Relaxed structures: Al0.1875Ga0.8125N/In0.125Al0.3125Ga0.5625N on Al0.1875Ga0.8125N(10−10)

Each layer is strained to the substrate's lattice, and an alloy is one quasirandom cell.

Bulk In0.125Al0.3125Ga0.5625N, strained in its (10-10) plane (5 Al, 9 Ga, 2 In and 16 N atoms), relaxed in r2SCAN+rVV10:
32
Lattice="10.284 0 0 0 6.334 0 0 -3.167 5.5863" pbc="T T T"
N 0.612 1.679 0.83
Al 3.875 1.588 0.908
N 5.751 1.592 0.898
Ga 8.953 1.601 0.929
N 0.772 4.667 0.87
Al 3.883 4.734 0.919
N 5.779 4.737 0.912
In 8.961 4.742 0.912
N 3.281 3.153 1.829
In 1.341 0.035 1.895
N 3.46 -0.002 1.873
Ga 6.352 0.014 1.875
N 8.296 0.1 1.932
Ga 6.381 3.148 1.877
Ga 1.321 3.152 1.866
N 8.311 3.076 1.98
Al 3.875 -0.017 3.739
N 5.75 -0.018 3.735
Ga 8.953 0.006 3.736
N 0.637 3.201 3.733
Ga 3.83 3.177 3.724
N 5.757 3.178 3.718
Al 8.988 3.163 3.716
N 0.612 -0.029 3.853
N 8.308 1.63 4.523
N 8.366 -1.628 4.642
Ga 1.325 1.581 4.645
Ga 6.378 1.585 4.632
Al 1.265 -1.576 4.665
Ga 6.417 -1.591 4.656
N 3.183 -1.549 4.685
N 3.284 1.543 4.671

A superlattice of the two layers (16 Al, 44 Ga, 4 In and 64 N atoms), relaxed in r2SCAN:
128
Lattice="10.284 0 0 0 6.334 0 0 0 22.1374" pbc="T T T"
N 0.711 1.57 0.92
Ga 3.812 1.59 0.872
N 5.765 1.581 0.881
Ga 9.022 1.577 0.886
Ga 3.825 4.74 0.884
N 5.774 4.75 0.891
Ga 9.011 4.754 0.916
N 0.689 4.756 0.981
Al 1.278 0.003 1.826
Ga 6.415 0.002 1.801
N 8.364 0.007 1.812
Al 1.285 3.158 1.815
Ga 6.406 3.162 1.806
N 8.359 3.158 1.797
N 3.166 6.332 1.792
N 3.181 3.164 1.851
N 0.671 0.003 3.609
Ga 9 0.001 3.636
N 0.664 3.163 3.598
Al 3.837 3.166 3.632
N 5.732 3.167 3.631
Ga 9.001 3.166 3.627
Ga 3.842 6.333 3.627
N 5.787 6.333 3.632
Ga 1.292 1.585 4.55
N 3.242 1.616 4.537
Ga 6.406 1.589 4.55
N 8.361 1.587 4.539
Ga 1.288 4.748 4.548
N 3.24 4.716 4.54
N 8.365 4.747 4.548
Ga 6.408 4.744 4.552
N 0.696 1.58 6.41
Ga 3.829 1.582 6.401
N 5.775 1.583 6.383
Ga 9.016 1.583 6.356
N 0.693 4.757 6.414
Ga 3.83 4.753 6.405
N 5.779 4.753 6.39
Ga 9.01 4.754 6.379
Al 1.284 0.003 7.293
Ga 6.411 0.005 7.31
N 8.361 0.016 7.272
Al 1.277 3.166 7.271
N 3.164 3.166 7.323
Ga 6.419 3.163 7.298
N 8.365 3.155 7.263
N 3.18 0.002 7.366
N 0.673 3.168 9.045
N 0.672 0.004 9.082
N 5.718 0.018 9.129
Ga 9 0.021 9.097
N 5.774 3.153 9.125
Ga 8.998 3.154 9.088
Al 3.83 0.01 9.157
Ga 3.837 3.156 9.159
N 8.292 4.754 9.881
Ga 1.285 1.603 10.024
Ga 1.338 4.737 9.985
Ga 6.363 4.757 10.029
N 3.246 1.543 10.122
Ga 6.402 1.58 10.065
N 8.355 1.589 10.064
N 3.292 4.789 10.099
N 0.594 1.695 11.827
N 0.766 4.654 11.8
Al 3.886 1.582 11.921
N 5.76 1.596 11.901
Ga 8.945 1.61 11.926
Al 3.887 4.745 11.916
N 5.784 4.74 11.902
In 8.954 4.736 11.866
In 1.333 0.023 12.848
Ga 1.322 3.164 12.843
N 3.281 3.158 12.811
Ga 6.36 0.013 12.865
N 8.305 0.09 12.911
Ga 6.387 3.155 12.869
N 3.453 6.332 12.874
N 8.314 3.089 12.975
Ga 8.965 0.003 14.721
N 0.642 3.206 14.713
Ga 3.831 3.176 14.705
N 5.761 3.178 14.706
Al 8.995 3.165 14.708
Al 3.874 6.318 14.726
N 5.752 6.319 14.721
N 0.624 6.303 14.824
N 8.322 1.628 15.519
N 3.284 1.545 15.648
Ga 1.324 1.583 15.628
Ga 6.388 1.585 15.615
Ga 6.423 4.744 15.636
N 8.372 4.707 15.633
Al 1.272 4.757 15.649
N 3.187 4.784 15.659
N 0.772 1.507 17.447
N 0.623 4.837 17.406
Al 3.887 1.569 17.471
N 5.788 1.571 17.48
In 8.959 1.57 17.509
Al 3.875 4.753 17.457
N 5.753 4.757 17.459
Ga 8.966 4.763 17.504
N 3.458 3.167 18.409
Ga 6.359 3.185 18.437
Ga 1.326 6.319 18.433
N 3.285 6.319 18.364
Ga 6.385 6.309 18.436
In 1.339 3.199 18.502
N 8.305 3.275 18.528
N 8.314 6.223 18.57
Ga 3.831 0 20.249
N 0.629 0.031 20.297
Al 3.878 3.158 20.261
N 5.759 3.165 20.295
Ga 8.954 3.184 20.341
N 5.767 6.331 20.275
Al 8.994 6.313 20.306
N 0.605 3.135 20.473
N 3.169 1.622 21.142
N 3.226 4.706 21.15
N 8.372 1.533 21.185
Al 1.268 1.566 21.244
Ga 6.42 1.574 21.192
Ga 6.419 4.755 21.202
N 8.375 4.799 21.233
Ga 1.274 4.767 21.26
